Relaxed surfaces of DyPtAs (P63/mmc)

Miller indices refer to the conventional cell with roughly a = 4.3 Å, c = 15.3 Å. A slab's termination, or an adsorbate's site, needn't be the most stable one. Unless it was free, the lattice is the bulk crystal's, which may come from another functional.

A (0001) slab (8 As, 8 Dy and 8 Pt atoms), relaxed in RPBE:
24
Lattice="4.3256 0 0 0 7.4921 0 0 0 30.7974" pbc="T T F"
Dy 0 0.159 8.129
As 2.163 6.131 9.184
As 0 2.585 9.498
Pt 0 5.066 9.722
Pt 2.163 1.203 9.838
Dy 2.163 3.76 11.445
Dy 0 7.473 11.579
Pt 2.163 1.251 13.311
Pt 0 4.992 13.335
As 0 2.501 13.611
As 2.163 6.241 13.584
Dy 0 0.011 15.413
Dy 2.163 3.735 15.384
As 2.163 1.245 17.187
As 0 4.997 17.213
Pt 0 2.495 17.487
Pt 2.163 6.246 17.462
Dy 2.163 3.765 19.219
Dy 0 7.478 19.352
Pt 0 2.543 20.96
Pt 2.163 6.172 21.076
As 2.163 1.162 21.3
As 0 5.108 21.614
Dy 2.163 3.587 22.669

A (0001) slab with N added as an adsorbate (16 As, 16 Dy, 1 N and 16 Pt atoms), relaxed in RPBE with the first 38 atoms held:
49
Lattice="4.3256 7.4921 0 -4.3256 7.4921 0 0 0 30.7974" pbc="T T F"
Dy 0 0.159 6.879
Dy 0 7.651 6.879
As -2.163 6.131 7.934
As 2.163 6.131 7.934
As 0 2.585 8.248
As 0 10.077 8.248
Pt 0 5.066 8.472
Pt 0 12.558 8.472
Pt -2.163 8.695 8.588
Pt 2.163 8.695 8.588
Dy -2.163 3.76 10.195
Dy 2.163 3.76 10.195
Dy 0 7.473 10.329
Dy 0 14.965 10.329
Pt 0 4.992 12.085
Pt -2.163 8.744 12.061
Pt 2.163 8.744 12.061
Pt 0 12.484 12.085
As -2.163 6.241 12.334
As 2.163 6.241 12.334
As 0 2.501 12.361
As 0 9.993 12.361
Dy -2.163 11.228 14.134
Dy 2.163 11.228 14.134
Dy 0 0.011 14.163
Dy 0 7.503 14.163
As -2.163 8.737 15.937
As 2.163 8.737 15.937
As 0 4.997 15.963
As 0 12.49 15.963
Pt 0 2.495 16.237
Pt -2.163 6.246 16.212
Pt 2.163 6.246 16.212
Pt 0 9.987 16.237
Dy -2.163 3.765 17.969
Dy 2.163 3.765 17.969
Dy 0 7.478 18.102
Dy 0 14.97 18.102
Pt 0 9.991 19.592
Pt 0 2.531 19.707
Pt -2.144 6.163 19.86
Pt 2.144 6.163 19.86
As -2.173 8.666 20.071
As 2.173 8.666 20.071
As 0 12.543 20.126
As 0 5.013 20.393
Dy -2.009 11.114 21.567
Dy 2.009 11.114 21.567
N 0 11.916 21.971

A (0001) slab with N added as an adsorbate (16 As, 16 Dy, 1 N and 16 Pt atoms), relaxed in RPBE with the first 38 atoms held:
49
Lattice="4.3256 7.4921 0 -4.3256 7.4921 0 0 0 30.7974" pbc="T T F"
Dy 0 0.159 6.879
Dy 0 7.651 6.879
As -2.163 6.131 7.934
As 2.163 6.131 7.934
As 0 2.585 8.248
As 0 10.077 8.248
Pt 0 5.066 8.472
Pt 0 12.558 8.472
Pt -2.163 8.695 8.588
Pt 2.163 8.695 8.588
Dy -2.163 3.76 10.195
Dy 2.163 3.76 10.195
Dy 0 7.473 10.329
Dy 0 14.965 10.329
Pt 0 4.992 12.085
Pt -2.163 8.744 12.061
Pt 2.163 8.744 12.061
Pt 0 12.484 12.085
As -2.163 6.241 12.334
As 2.163 6.241 12.334
As 0 2.501 12.361
As 0 9.993 12.361
Dy -2.163 11.228 14.134
Dy 2.163 11.228 14.134
Dy 0 0.011 14.163
Dy 0 7.503 14.163
As -2.163 8.737 15.937
As 2.163 8.737 15.937
As 0 4.997 15.963
As 0 12.49 15.963
Pt 0 2.495 16.237
Pt -2.163 6.246 16.212
Pt 2.163 6.246 16.212
Pt 0 9.987 16.237
Dy -2.163 3.765 17.969
Dy 2.163 3.765 17.969
Dy 0 7.478 18.102
Dy 0 14.97 18.102
Pt 0 2.484 19.571
Pt -2.218 6.219 19.837
Pt 2.218 6.219 19.837
Pt 0 10.021 19.762
As 0 5.068 19.852
As -2.152 8.707 20.076
As 2.152 8.707 20.076
As 0 12.48 20.297
Dy -1.738 3.66 21.779
Dy 1.737 3.66 21.779
N 0 3.61 22.856
